Relaxed structures from a DFT study of a proton bound to O at the 180° domain wall on (100) in polar orthorhombic (Pca21) HfO2

They can include metastable forms and reference structures, such as a clean host or a free molecule. Learned potentials proposed many of the starting structures, and made any amorphous part.

The defect with the wall at one place (HHf64O128, charge +1), relaxed in r2SCAN+rVV10:
193
Lattice="5.0433 5.0175 0 -5.0433 5.0175 0 0.0001 -0.3324 41.897" pbc="T T T"
O -1.265 3.911 0.117
O 3.778 3.911 0.117
O -3.826 6.096 0.499
O 1.217 6.096 0.5
Hf -0.203 2.425 1.151
Hf -0.203 7.443 1.151
Hf -2.683 4.741 1.488
Hf 2.36 4.741 1.488
O -1.017 5.827 2.094
O 4.026 5.827 2.094
O 1.085 3.371 2.498
O 1.084 8.388 2.498
O -1.447 3.399 2.727
O -1.447 8.416 2.727
O -3.471 5.749 3.202
O 1.573 5.749 3.202
Hf -0.194 4.747 3.768
Hf -0.194 9.764 3.768
Hf 2.338 2.385 4.099
Hf 2.338 7.402 4.099
O -0.914 1.394 4.657
O -0.914 6.411 4.657
O 1.075 3.747 5.133
O 1.075 8.764 5.133
O -1.445 3.75 5.338
O 3.599 3.75 5.338
O -3.42 6.404 5.841
O 1.623 6.404 5.842
Hf -0.19 2.377 6.384
Hf -0.19 7.394 6.384
Hf -2.709 4.716 6.714
Hf 2.335 4.716 6.714
O -0.892 5.697 7.255
O 4.151 5.697 7.255
O 1.083 3.338 7.761
O 1.083 8.355 7.761
O -1.443 3.336 7.956
O -1.443 8.354 7.956
O -3.419 5.688 8.465
O 1.625 5.688 8.465
Hf -0.183 4.691 8.996
Hf -0.183 9.708 8.996
Hf 2.334 2.358 9.328
Hf 2.334 7.376 9.328
O -0.905 1.35 9.878
O -0.905 6.367 9.878
O 1.073 3.706 10.38
O 1.073 8.724 10.38
O -1.443 3.704 10.588
O 3.6 3.704 10.588
O -3.431 6.359 11.062
O 1.612 6.359 11.062
Hf -0.188 2.317 11.613
Hf -0.188 7.334 11.613
Hf -2.72 4.682 11.943
Hf 2.323 4.682 11.943
O -0.949 5.678 12.528
O 4.095 5.677 12.528
O 1.079 3.307 12.986
O 1.079 8.325 12.986
O -1.44 3.286 13.22
O -1.44 8.303 13.221
O -3.543 5.723 13.626
O 1.5 5.723 13.626
Hf -0.158 4.633 14.228
Hf -0.158 9.651 14.228
Hf 2.328 2.305 14.556
Hf 2.329 7.323 14.556
O -1.316 5.956 15.236
O 3.727 5.956 15.236
O -3.8 3.759 15.598
O 1.243 3.759 15.597
O -1.256 3.489 15.833
O -1.256 8.507 15.834
O 1.308 1.299 16.213
O 1.308 6.316 16.213
Hf -2.342 4.947 16.838
Hf 2.7 4.947 16.838
Hf 0.14 2.622 17.168
Hf 0.14 7.639 17.167
O -1.51 1.52 17.821
O -1.509 6.538 17.82
O -3.616 3.959 18.214
O 1.427 3.96 18.211
O -1.093 3.948 18.443
O 3.949 3.945 18.445
O 0.93 1.575 18.923
O 0.93 6.595 18.924
Hf -2.337 2.565 19.452
Hf 2.705 2.565 19.451
Hf -4.867 4.924 19.782
Hf 0.175 4.931 19.785
O -1.63 5.908 20.378
O 3.419 5.909 20.381
O 1.432 3.55 20.843
O -3.611 3.545 20.856
O -1.087 3.535 21.04
O -1.081 8.55 21.052
O 0.885 0.867 21.571
O 0.878 5.892 21.585
Hf -2.346 4.896 22.061
Hf 2.701 4.895 22.069
Hf 0.171 2.555 22.386
Hf 0.171 7.585 22.415
O -1.65 1.568 22.973
O -1.638 6.583 22.973
O -3.605 3.913 23.502
O 1.43 3.905 23.464
O -1.092 3.918 23.636
O 3.953 3.928 23.667
O 0.856 1.58 24.201
O 0.868 6.58 24.253
Hf -2.335 2.538 24.698
Hf 2.699 2.54 24.693
Hf 0.158 4.836 24.957
Hf -4.847 4.876 25.02
O -1.669 5.849 25.56
O 3.372 5.857 25.588
O -3.588 3.478 26.149
O 1.461 3.557 26.1
O -1.056 3.522 26.262
O -1.048 8.519 26.265
O 0.856 0.819 26.812
O 0.789 5.825 26.889
Hf 2.809 4.843 27.328
Hf -2.329 4.896 27.321
H 0.465 5.27 27.621
Hf 0.189 2.53 27.665
Hf 0.197 7.7 27.733
O -1.653 1.576 28.174
O -1.631 6.607 28.175
O 1.454 3.959 28.689
O -3.574 3.968 28.768
O -1.051 3.933 28.867
O 3.99 3.939 28.883
O 0.875 1.591 29.426
O 0.869 6.592 29.401
Hf -2.313 2.549 29.963
Hf 2.715 2.528 29.967
Hf -4.832 4.9 30.344
Hf 0.198 4.879 30.331
O -1.644 5.851 30.801
O 3.407 5.857 30.8
O 1.459 3.496 31.335
O -3.582 3.489 31.35
O -1.057 3.505 31.502
O -1.06 8.523 31.497
O 0.9 0.834 32.042
O 0.892 5.849 32.034
Hf -2.321 4.848 32.599
Hf 2.719 4.853 32.588
Hf 0.195 2.525 32.936
Hf 0.195 7.543 32.93
O -1.629 1.538 33.417
O -1.629 6.554 33.417
O -3.588 3.89 33.96
O 1.455 3.889 33.954
O -1.07 3.877 34.131
O 3.973 3.879 34.127
O 0.892 1.526 34.646
O 0.893 6.542 34.643
Hf -2.326 2.503 35.21
Hf 2.719 2.505 35.208
Hf -4.845 4.84 35.541
Hf 0.199 4.841 35.541
O -1.622 5.824 36.045
O 3.421 5.823 36.046
O -3.59 3.46 36.568
O 1.454 3.461 36.566
O -1.065 3.472 36.762
O -1.065 8.489 36.761
O 0.92 0.806 37.237
O 0.921 5.824 37.237
Hf -2.331 4.829 37.824
Hf 2.713 4.829 37.825
Hf 0.201 2.466 38.157
Hf 0.201 7.484 38.158
O -1.57 1.472 38.687
O -1.57 6.49 38.687
O -3.59 3.823 39.175
O 1.453 3.822 39.175
O -1.078 3.845 39.4
O 3.966 3.845 39.4
O 1.025 1.388 39.797
O 1.025 6.405 39.797
Hf -2.356 2.48 40.434
Hf 2.687 2.48 40.434
Hf -4.834 4.793 40.773
Hf 0.209 4.793 40.773
O -1.208 1.125 41.39
O -1.208 6.143 41.39
O 1.274 3.306 41.783
O 1.274 8.324 41.783

The defect with the wall at one place (HHf64O128, charge +1), relaxed in r2SCAN+rVV10:
193
Lattice="5.0433 5.0175 0 -5.0433 5.0175 0 0.0001 -0.3324 41.897" pbc="T T T"
O -1.273 3.889 0.12
O 3.771 3.889 0.12
O -3.835 6.083 0.492
O 1.209 6.083 0.492
Hf -0.185 2.433 1.133
Hf -0.185 7.451 1.133
Hf -2.668 4.76 1.461
Hf 2.375 4.76 1.461
O -1.017 5.858 2.102
O 4.026 5.858 2.102
O 1.09 3.419 2.496
O 1.09 8.436 2.495
O -1.433 3.435 2.73
O -1.433 8.453 2.73
O -3.459 5.805 3.201
O 1.585 5.804 3.201
Hf -0.189 4.814 3.746
Hf 4.855 4.814 3.746
Hf 2.343 2.448 4.077
Hf 2.343 7.466 4.077
O -0.899 1.471 4.662
O -0.899 6.488 4.662
O 1.088 3.831 5.133
O 1.088 8.849 5.132
O -1.438 3.843 5.333
O 3.605 3.843 5.333
O -3.411 6.504 5.852
O 1.633 6.503 5.852
Hf -0.178 2.486 6.361
Hf -0.178 7.504 6.36
Hf -2.696 4.816 6.694
Hf 2.347 4.816 6.693
O -0.882 5.815 7.254
O 4.16 5.815 7.253
O 1.084 3.47 7.769
O 1.085 8.486 7.766
O -1.435 3.457 7.945
O -1.433 8.477 7.947
O -3.391 5.821 8.482
O 1.652 5.818 8.483
Hf -0.179 4.846 8.971
Hf 4.865 4.846 8.97
Hf 2.341 2.513 9.308
Hf 2.341 7.524 9.31
O -0.866 1.531 9.865
O -0.87 6.548 9.867
O -3.958 3.881 10.382
O 1.085 3.887 10.395
O -1.438 3.892 10.55
O 3.6 3.895 10.562
O -3.391 6.569 11.104
O 1.658 6.561 11.117
Hf -0.177 2.524 11.575
Hf -0.18 7.543 11.584
Hf -2.698 4.866 11.907
Hf 2.345 4.854 11.936
O -0.876 0.833 12.48
O -0.864 5.847 12.481
O 1.077 3.504 13.027
O 1.085 8.529 12.988
O -1.434 3.501 13.149
O 3.607 3.491 13.179
O -3.373 5.835 13.722
O 1.656 5.853 13.773
Hf -0.19 4.88 14.214
Hf 4.864 4.878 14.209
Hf 2.321 2.545 14.536
Hf -2.683 2.584 14.474
O -0.852 1.572 15.073
O -0.851 6.582 15.102
O -3.985 3.864 15.619
O 1.063 3.943 15.667
O -1.468 3.897 15.776
O 3.567 3.918 15.78
O 1.665 1.584 16.328
O 1.732 6.612 16.405
Hf -0.195 2.523 16.836
Hf -0.29 7.594 16.844
H 2.054 7.167 17.14
Hf 2.322 4.736 17.249
Hf -2.714 4.889 17.181
O -0.893 0.813 17.691
O -0.871 5.844 17.69
O 1.067 8.476 18.205
O 1.051 3.45 18.283
O -1.472 3.488 18.385
O 3.574 3.482 18.4
O -3.4 5.828 18.939
O 1.648 5.845 18.914
Hf -0.209 4.87 19.48
Hf 4.849 4.891 19.482
Hf 2.322 7.555 19.847
Hf 2.309 2.517 19.859
O -0.884 1.564 20.32
O -0.892 6.576 20.319
O -3.981 3.922 20.847
O 1.06 3.929 20.863
O -1.463 3.911 21.023
O 3.582 3.911 21.019
O 1.621 6.583 21.543
O 1.613 1.563 21.552
Hf -0.2 2.573 22.119
Hf -0.197 7.585 22.108
Hf -2.719 4.891 22.449
Hf 2.324 4.892 22.443
O -0.906 0.875 22.943
O -0.907 5.892 22.943
O 1.065 3.534 23.47
O 1.065 8.552 23.464
O 3.591 3.548 23.66
O -1.453 3.55 23.664
O -3.436 5.908 24.137
O 1.606 5.909 24.134
Hf -0.194 4.933 24.73
Hf 4.847 4.931 24.727
Hf -2.726 2.563 25.062
Hf 2.318 2.565 25.061
O -0.95 1.578 25.593
O -0.95 6.596 25.594
O -3.969 3.946 26.068
O 1.075 3.947 26.07
O -1.446 3.961 26.301
O 3.597 3.962 26.3
O 1.49 1.521 26.694
O 1.489 6.538 26.693
Hf -0.159 2.624 27.345
Hf -0.159 7.642 27.345
Hf -2.719 4.949 27.673
Hf 2.324 4.948 27.674
O -1.325 1.299 28.301
O -1.325 6.317 28.301
O 1.238 3.49 28.68
O 1.239 8.508 28.679
O -1.261 3.76 28.918
O 3.783 3.76 28.918
O -3.743 5.957 29.279
O 1.3 5.957 29.279
Hf -2.345 2.305 29.957
Hf -2.345 7.323 29.957
Hf 0.143 4.633 30.285
Hf 0.143 9.651 30.285
O -1.513 5.726 30.891
O 3.531 5.726 30.891
O 1.424 3.286 31.293
O 1.424 8.304 31.292
O -1.095 3.309 31.532
O -1.095 8.327 31.532
O -4.106 5.678 31.985
O 0.937 5.678 31.984
Hf -2.338 4.683 32.572
Hf 2.706 4.683 32.572
Hf 0.174 2.315 32.9
Hf 0.174 7.332 32.9
O -1.619 6.354 33.458
O 3.424 6.354 33.458
O -3.615 3.702 33.924
O 1.429 3.702 33.924
O -1.088 3.703 34.142
O 3.955 3.703 34.142
O 0.902 1.345 34.63
O 0.902 6.362 34.63
Hf -2.347 2.358 35.19
Hf -2.347 7.376 35.19
Hf -4.869 4.689 35.515
Hf 0.174 4.689 35.515
O -1.619 5.701 36.063
O 3.424 5.701 36.063
O -3.609 3.342 36.554
O 1.434 3.342 36.554
O -1.092 3.346 36.773
O -1.092 8.363 36.773
O 0.905 0.694 37.235
O 0.905 5.711 37.235
Hf -2.344 4.732 37.805
Hf 2.699 4.732 37.805
Hf 0.187 2.363 38.133
Hf 0.187 7.381 38.133
O -1.58 1.368 38.709
O -1.58 6.386 38.709
O -3.612 3.737 39.163
O 1.432 3.737 39.164
O -1.092 3.76 39.405
O 3.951 3.76 39.405
O 1.017 1.319 39.8
O 1.017 6.336 39.801
Hf -2.373 2.414 40.42
Hf 2.67 2.414 40.42
Hf -4.859 4.742 40.747
Hf 0.184 4.742 40.747
O -1.211 1.092 41.414
O -1.21 6.11 41.414
O 1.271 3.289 41.777
O 1.271 8.306 41.777

The defect with the wall at one place (HHf64O128, charge +1), relaxed in r2SCAN+rVV10:
193
Lattice="5.0433 5.0175 0 -5.0433 5.0175 0 0.0001 -0.3324 41.897" pbc="T T T"
O -1.268 3.903 0.116
O 3.776 3.903 0.117
O -3.829 6.087 0.502
O 1.214 6.087 0.502
Hf -0.204 2.418 1.14
Hf -0.204 7.435 1.14
Hf -2.683 4.733 1.477
Hf 2.36 4.733 1.477
O -1.018 5.821 2.097
O 4.025 5.821 2.097
O 1.084 3.365 2.497
O 1.084 8.382 2.497
O -1.447 3.391 2.726
O -1.447 8.408 2.726
O -3.47 5.741 3.204
O 1.573 5.741 3.204
Hf -0.194 4.741 3.757
Hf -0.194 9.759 3.757
Hf 2.338 2.378 4.087
Hf 2.338 7.396 4.087
O -0.915 1.386 4.659
O -0.915 6.403 4.659
O 1.075 3.739 5.132
O 1.075 8.756 5.132
O -1.444 3.745 5.337
O 3.599 3.745 5.337
O -3.419 6.399 5.843
O 1.624 6.399 5.844
Hf -0.19 2.369 6.373
Hf -0.19 7.387 6.373
Hf -2.709 4.708 6.702
Hf 2.334 4.708 6.702
O -0.893 5.691 7.257
O 4.151 5.691 7.257
O 1.082 3.332 7.76
O 1.082 8.35 7.761
O -1.443 3.327 7.954
O -1.443 8.345 7.954
O -3.419 5.68 8.467
O 1.625 5.68 8.467
Hf -0.184 4.685 8.985
Hf -0.183 9.703 8.984
Hf 2.333 2.352 9.317
Hf 2.333 7.37 9.316
O -0.908 1.341 9.88
O -0.906 6.36 9.88
O 1.072 3.699 10.378
O 1.071 8.716 10.381
O -1.444 3.699 10.585
O 3.599 3.698 10.587
O -3.431 6.353 11.064
O 1.612 6.355 11.066
Hf -0.189 2.309 11.601
Hf -0.189 7.327 11.602
Hf -2.723 4.673 11.932
Hf 2.322 4.676 11.931
O -0.95 5.671 12.529
O 4.095 5.671 12.532
O 1.079 3.303 12.981
O 1.077 8.319 12.99
O -1.443 3.275 13.217
O -1.44 8.298 13.219
O -3.543 5.716 13.628
O 1.502 5.716 13.633
Hf -0.16 4.625 14.214
Hf -0.159 9.647 14.219
Hf 2.331 2.301 14.54
Hf 2.325 7.32 14.55
O -1.317 5.949 15.234
O 3.73 5.955 15.242
O 1.245 3.75 15.588
O -3.799 3.755 15.606
O -1.257 3.484 15.823
O -1.25 8.5 15.836
O 1.311 1.291 16.211
O 1.305 6.315 16.234
Hf -2.34 4.945 16.82
Hf 2.703 4.943 16.831
Hf 0.134 2.604 17.143
Hf 0.137 7.643 17.174
O -1.516 1.516 17.828
O -1.498 6.528 17.824
O -3.615 3.963 18.232
O 1.414 3.957 18.19
O -1.101 3.936 18.417
O 3.945 3.947 18.449
O 0.92 1.593 18.925
O 0.927 6.599 18.988
Hf -2.329 2.567 19.464
Hf 2.702 2.567 19.459
Hf 0.148 4.893 19.715
Hf -4.853 4.93 19.78
O -1.642 5.905 20.358
O 3.4 5.913 20.386
O 1.458 3.608 20.842
O -3.592 3.526 20.897
O -1.057 3.568 21.035
O -1.05 8.563 21.039
O 0.872 0.873 21.563
O 0.801 5.873 21.649
Hf -2.328 4.935 22.092
Hf 2.807 4.881 22.099
Hf 0.184 2.57 22.43
H 0.463 5.318 22.375
Hf 0.194 7.741 22.497
O -1.648 1.61 22.95
O -1.624 6.641 22.951
O 1.447 3.992 23.449
O -3.58 4.005 23.53
O -1.056 3.97 23.639
O 3.985 3.976 23.653
O 0.875 1.624 24.189
O 0.871 6.627 24.166
Hf -2.317 2.585 24.733
Hf 2.712 2.565 24.734
Hf -4.837 4.939 25.112
Hf 0.193 4.919 25.098
O -1.647 5.888 25.57
O 3.405 5.894 25.569
O -3.587 3.528 26.117
O 1.455 3.535 26.1
O -1.062 3.542 26.27
O -1.064 8.559 26.264
O 0.894 0.872 26.813
O 0.886 5.886 26.804
Hf -2.325 4.884 27.367
Hf 2.715 4.889 27.356
Hf 0.189 2.565 27.704
Hf 0.19 7.582 27.698
O -1.639 1.579 28.18
O -1.639 6.595 28.181
O -3.592 3.927 28.73
O 1.451 3.926 28.724
O -1.072 3.917 28.892
O 3.971 3.92 28.888
O 0.877 1.566 29.422
O 0.879 6.582 29.419
Hf -2.33 2.538 29.973
Hf 2.715 2.54 29.971
Hf -4.853 4.878 30.312
Hf 0.191 4.879 30.312
O -1.645 5.848 30.8
O 3.398 5.847 30.8
O -3.597 3.49 31.341
O 1.447 3.491 31.339
O -1.071 3.498 31.509
O -1.071 8.515 31.508
O 0.886 0.825 32.037
O 0.886 5.843 32.037
Hf -2.335 4.848 32.584
Hf 2.709 4.848 32.585
Hf 0.186 2.517 32.922
Hf 0.187 7.534 32.923
O -1.636 1.529 33.42
O -1.636 6.546 33.42
O -3.596 3.879 33.956
O 1.447 3.879 33.955
O -1.078 3.871 34.133
O 3.965 3.871 34.132
O 0.886 1.517 34.647
O 0.886 6.534 34.647
Hf -2.332 2.496 35.199
Hf 2.711 2.496 35.199
Hf -4.851 4.832 35.531
Hf 0.192 4.832 35.531
O -1.627 5.818 36.049
O 3.416 5.818 36.049
O -3.596 3.454 36.566
O 1.447 3.454 36.566
O -1.072 3.463 36.764
O -1.072 8.481 36.764
O 0.914 0.797 37.24
O 0.914 5.815 37.24
Hf -2.336 4.823 37.815
Hf 2.707 4.823 37.814
Hf 0.196 2.461 38.146
Hf 0.196 7.478 38.146
O -1.573 1.463 38.691
O -1.573 6.48 38.691
O -3.594 3.813 39.174
O 1.45 3.813 39.174
O -1.082 3.838 39.401
O 3.961 3.838 39.401
O 1.02 1.382 39.8
O 1.02 6.399 39.801
Hf -2.358 2.47 40.425
Hf 2.685 2.47 40.425
Hf -4.837 4.785 40.762
Hf 0.206 4.785 40.762
O -1.212 1.116 41.395
O -1.212 6.133 41.395
O 1.271 3.299 41.782
O 1.271 8.317 41.782

The defect with the wall at one place (HHf64O128, charge +1), relaxed in r2SCAN+rVV10:
193
Lattice="5.0433 5.0175 0 -5.0433 5.0175 0 0.0001 -0.3324 41.897" pbc="T T T"
O -1.273 3.901 0.117
O 3.771 3.901 0.118
O -3.835 6.094 0.49
O 1.209 6.094 0.49
Hf -0.191 2.441 1.142
Hf -0.191 7.458 1.142
Hf -2.675 4.765 1.472
Hf 2.368 4.765 1.472
O -1.02 5.86 2.095
O 4.023 5.86 2.096
O 1.085 3.419 2.495
O 1.085 8.436 2.495
O -1.44 3.438 2.728
O -1.44 8.456 2.728
O -3.465 5.805 3.196
O 1.578 5.805 3.196
Hf -0.195 4.813 3.755
Hf 4.848 4.813 3.755
Hf 2.336 2.447 4.086
Hf 2.336 7.465 4.086
O -0.908 1.469 4.656
O -0.908 6.486 4.656
O 1.079 3.829 5.13
O 1.079 8.846 5.13
O -1.447 3.837 5.332
O 3.596 3.837 5.332
O -3.421 6.497 5.845
O 1.622 6.497 5.845
Hf -0.188 2.48 6.37
Hf -0.188 7.498 6.37
Hf -2.707 4.811 6.701
Hf 2.336 4.811 6.701
O -0.895 5.808 7.25
O 4.149 5.808 7.25
O 1.075 3.459 7.762
O 1.076 8.476 7.763
O -1.444 3.453 7.948
O -1.444 8.471 7.948
O -3.409 5.812 8.47
O 1.635 5.812 8.47
Hf -0.19 4.835 8.979
Hf 4.853 4.836 8.979
Hf 2.33 2.494 9.316
Hf 2.33 7.512 9.316
O -0.89 1.512 9.866
O -0.89 6.53 9.866
O -3.97 3.869 10.381
O 1.074 3.869 10.38
O -1.449 3.873 10.565
O 3.594 3.873 10.566
O -3.418 6.54 11.086
O 1.625 6.54 11.088
Hf -0.19 2.512 11.593
Hf -0.191 7.528 11.593
Hf -2.719 4.842 11.926
Hf 2.325 4.843 11.926
O -0.909 0.833 12.491
O -0.911 5.851 12.492
O 1.063 3.495 12.994
O 1.062 8.511 12.999
O -1.456 3.491 13.198
O 3.59 3.495 13.198
O -3.438 5.853 13.68
O 1.606 5.854 13.685
Hf -0.198 4.881 14.211
Hf 4.847 4.879 14.208
Hf 2.314 2.518 14.538
Hf 2.308 7.536 14.543
O -0.962 1.515 15.139
O -0.951 6.542 15.142
O -3.979 3.884 15.608
O 1.067 3.883 15.595
O -1.453 3.911 15.824
O 3.59 3.913 15.836
O 1.496 1.468 16.236
O 1.494 6.488 16.265
Hf -0.172 2.547 16.808
Hf -0.174 7.575 16.833
Hf -2.729 4.885 17.155
Hf 2.325 4.881 17.163
O -1.309 6.232 17.849
O -1.316 1.223 17.855
O 1.232 3.424 18.192
O 1.242 8.44 18.231
O -1.266 3.681 18.416
O 3.782 3.69 18.453
O -3.738 5.889 18.826
O 1.314 5.877 18.9
Hf -2.329 2.232 19.454
Hf -2.342 7.249 19.458
Hf 0.105 4.516 19.71
Hf 0.156 9.565 19.776
O -1.508 5.653 20.414
O 3.531 5.656 20.442
O 1.455 3.263 20.82
O 1.444 8.193 20.872
O -1.064 3.256 21.049
O -1.054 8.252 21.056
O -4.111 5.592 21.528
O 0.858 5.565 21.635
Hf 2.824 4.595 22.099
Hf -2.309 4.652 22.089
H 0.493 5.003 22.344
Hf 0.196 2.248 22.421
Hf 0.205 7.424 22.502
O -1.597 6.337 22.977
O 3.422 6.323 22.976
O 1.457 3.696 23.433
O -3.572 3.716 23.512
O -1.041 3.681 23.642
O -1.045 8.705 23.655
O 0.901 1.339 24.178
O 0.9 6.346 24.166
Hf -2.306 2.33 24.736
Hf -2.327 7.327 24.737
Hf -4.832 4.674 25.11
Hf 0.195 4.656 25.095
O -1.633 5.639 25.575
O 3.423 5.645 25.575
O 1.46 3.293 26.096
O 1.464 8.305 26.114
O -1.06 3.299 26.274
O -1.062 8.315 26.267
O -4.146 5.657 26.807
O 0.888 5.652 26.801
Hf -2.317 4.666 27.367
Hf 2.722 4.671 27.356
Hf 0.195 2.337 27.704
Hf 0.196 7.354 27.698
O -1.637 6.381 28.185
O 3.406 6.382 28.184
O -3.591 3.72 28.727
O 1.452 3.719 28.721
O -1.065 3.711 28.893
O -1.066 8.731 28.888
O 0.887 1.366 29.422
O 0.889 6.383 29.42
Hf -2.331 2.357 29.974
Hf -2.329 7.377 29.972
Hf -4.854 4.689 30.312
Hf 0.19 4.691 30.313
O -1.639 5.672 30.8
O 3.404 5.671 30.8
O 1.45 3.323 31.34
O 1.449 8.34 31.342
O -1.074 3.33 31.511
O -1.074 8.347 31.51
O 0.881 0.665 32.036
O 0.881 5.683 32.036
Hf -2.332 4.704 32.584
Hf 2.712 4.703 32.585
Hf 0.188 2.365 32.922
Hf 0.188 7.383 32.923
O -1.641 1.391 33.421
O -1.641 6.408 33.422
O -3.6 3.749 33.953
O 1.443 3.749 33.952
O -1.077 3.741 34.132
O 3.967 3.741 34.132
O 0.89 1.394 34.648
O 0.89 6.411 34.648
Hf -2.338 2.39 35.199
Hf -2.339 7.407 35.199
Hf -4.857 4.72 35.532
Hf 0.186 4.719 35.532
O -1.626 5.719 36.049
O 3.417 5.719 36.049
O -3.598 3.362 36.566
O 1.445 3.362 36.566
O -1.081 3.371 36.765
O -1.08 8.389 36.765
O 0.905 0.713 37.24
O 0.905 5.731 37.24
Hf -2.338 4.752 37.814
Hf 2.705 4.752 37.814
Hf 0.193 2.387 38.146
Hf 0.193 7.404 38.146
O -1.581 1.396 38.698
O -1.581 6.413 38.698
O -3.606 3.762 39.169
O 1.438 3.762 39.169
O -1.087 3.78 39.401
O 3.956 3.78 39.401
O 1.018 1.34 39.8
O 1.018 6.357 39.8
Hf -2.371 2.435 40.429
Hf 2.672 2.435 40.429
Hf -4.855 4.759 40.758
Hf 0.189 4.759 40.759
O -1.21 1.107 41.405
O -1.21 6.124 41.405
O 1.271 3.299 41.779
O 1.271 8.316 41.779

The defect with the wall at one place (HHf64O128, charge +1), relaxed in r2SCAN+rVV10:
193
Lattice="5.0433 5.0175 0 -5.0433 5.0175 0 0.0001 -0.3324 41.897" pbc="T T T"
O -1.272 3.903 0.115
O 3.771 3.903 0.115
O -3.833 6.086 0.502
O 1.21 6.086 0.502
Hf -0.208 2.417 1.137
Hf -0.208 7.434 1.137
Hf -2.687 4.731 1.475
Hf 2.357 4.731 1.475
O -1.021 5.819 2.096
O 4.022 5.819 2.096
O 1.081 3.362 2.496
O 1.081 8.379 2.496
O -1.45 3.388 2.723
O -1.45 8.405 2.723
O -3.472 5.737 3.205
O 1.572 5.737 3.205
Hf -0.196 4.738 3.754
Hf -0.196 9.755 3.754
Hf 2.337 2.375 4.085
Hf 2.337 7.393 4.085
O -0.914 1.384 4.657
O -0.913 6.401 4.657
O 1.074 3.735 5.132
O 1.074 8.753 5.132
O -1.445 3.743 5.332
O 3.598 3.743 5.332
O -3.415 6.396 5.846
O 1.629 6.396 5.846
Hf -0.189 2.365 6.369
Hf -0.19 7.383 6.369
Hf -2.708 4.702 6.7
Hf 2.336 4.702 6.7
O -0.884 5.681 7.25
O 4.16 5.681 7.25
O 1.083 3.325 7.763
O 1.083 8.343 7.763
O -1.443 3.318 7.943
O -1.443 8.336 7.944
O -3.405 5.669 8.475
O 1.639 5.669 8.475
Hf -0.181 4.678 8.977
Hf -0.181 9.697 8.977
Hf 2.34 2.347 9.315
Hf 2.34 7.365 9.314
O -0.883 1.351 9.862
O -0.883 6.368 9.861
O 1.077 3.698 10.386
O 1.078 8.715 10.385
O -1.439 3.704 10.56
O 3.604 3.702 10.562
O -3.395 6.363 11.093
O 1.647 6.363 11.094
Hf -0.184 2.317 11.59
Hf -0.183 7.332 11.587
Hf -2.707 4.657 11.926
Hf 2.335 4.656 11.928
O -0.879 5.636 12.484
O 4.168 5.633 12.481
O 1.083 3.275 13.002
O 1.081 8.294 12.999
O -1.442 3.268 13.175
O -1.44 8.291 13.182
O -3.405 5.62 13.71
O 1.636 5.619 13.708
Hf -0.182 4.631 14.205
Hf -0.178 9.644 14.2
Hf 2.341 2.305 14.539
Hf 2.329 7.32 14.533
O -0.906 1.283 15.104
O -0.889 6.314 15.112
O 1.076 3.65 15.62
O 1.065 8.656 15.616
O 3.601 3.64 15.829
O -1.447 3.652 15.795
O -3.429 6.3 16.292
O 1.636 6.309 16.314
Hf -0.188 2.247 16.791
Hf -0.181 7.267 16.838
Hf -2.737 4.623 17.139
Hf 2.344 4.625 17.172
O -0.95 5.59 17.741
O 4.136 5.605 17.766
O 1.096 3.22 18.216
O 1.076 8.284 18.23
O -1.454 3.173 18.387
O -1.42 8.249 18.476
O -3.476 5.645 18.895
O 1.474 5.674 18.875
Hf -0.173 4.486 19.364
Hf -0.138 9.615 19.483
Hf 2.335 7.298 19.747
Hf 2.368 2.255 19.807
O 3.668 5.9 20.449
O -1.187 5.917 20.476
O 1.263 3.726 20.821
O -3.772 3.681 20.881
O -1.241 3.455 21.004
H 0.293 5.973 21.078
O -1.224 8.484 21.094
O 1.326 1.253 21.44
O 1.17 6.244 21.474
Hf -2.295 4.928 22.096
Hf 2.72 4.888 22.109
Hf 0.145 2.598 22.414
Hf 0.148 7.762 22.552
O -1.602 1.56 22.977
O -1.511 6.568 23.043
O 1.42 3.97 23.437
O -3.6 4.047 23.499
O -1.08 3.944 23.646
O 3.94 3.987 23.688
O 0.876 1.61 24.149
O 0.924 6.639 24.161
Hf -2.317 2.583 24.741
Hf 2.684 2.564 24.741
Hf 0.174 4.948 25.06
Hf -4.854 4.957 25.115
O -1.649 5.9 25.588
O 3.415 5.918 25.595
O -3.599 3.547 26.104
O 1.432 3.56 26.081
O -1.072 3.558 26.272
O -1.083 8.569 26.275
O 0.9 0.899 26.799
O 0.877 5.903 26.786
Hf -2.332 4.892 27.366
Hf 2.695 4.899 27.356
Hf 0.173 2.577 27.698
Hf 0.175 7.587 27.693
O -1.647 1.584 28.184
O -1.645 6.599 28.188
O -3.608 3.932 28.723
O 1.435 3.931 28.718
O -1.087 3.924 28.895
O 3.954 3.926 28.892
O 0.867 1.57 29.417
O 0.871 6.583 29.414
Hf -2.343 2.544 29.972
Hf 2.702 2.545 29.969
Hf -4.866 4.885 30.307
Hf 0.178 4.887 30.311
O -1.654 5.855 30.802
O 3.388 5.855 30.802
O -3.61 3.497 31.337
O 1.434 3.499 31.336
O -1.084 3.504 31.51
O -1.083 8.521 31.509
O 0.876 0.832 32.035
O 0.876 5.85 32.035
Hf -2.347 4.854 32.583
Hf 2.698 4.853 32.583
Hf 0.175 2.522 32.92
Hf 0.175 7.54 32.921
O -1.645 1.532 33.42
O -1.645 6.55 33.42
O -3.606 3.883 33.954
O 1.437 3.883 33.953
O -1.089 3.876 34.133
O 3.954 3.876 34.133
O 0.877 1.521 34.646
O 0.877 6.538 34.646
Hf -2.341 2.5 35.197
Hf 2.702 2.499 35.197
Hf -4.86 4.836 35.529
Hf 0.183 4.836 35.528
O -1.635 5.822 36.049
O 3.408 5.822 36.049
O -3.604 3.459 36.565
O 1.439 3.459 36.565
O -1.079 3.467 36.764
O -1.08 8.484 36.764
O 0.908 0.8 37.239
O 0.908 5.818 37.239
Hf -2.343 4.826 37.812
Hf 2.7 4.826 37.812
Hf 0.19 2.464 38.144
Hf 0.19 7.481 38.144
O -1.578 1.465 38.69
O -1.578 6.482 38.691
O -3.599 3.814 39.173
O 1.444 3.814 39.173
O -1.087 3.84 39.4
O 3.956 3.84 39.4
O 1.015 1.383 39.8
O 1.015 6.4 39.8
Hf -2.363 2.471 40.422
Hf 2.68 2.471 40.422
Hf -4.842 4.785 40.76
Hf 0.202 4.785 40.76
O -1.216 1.116 41.394
O -1.216 6.133 41.394
O 1.266 3.299 41.781
O 1.266 8.316 41.781
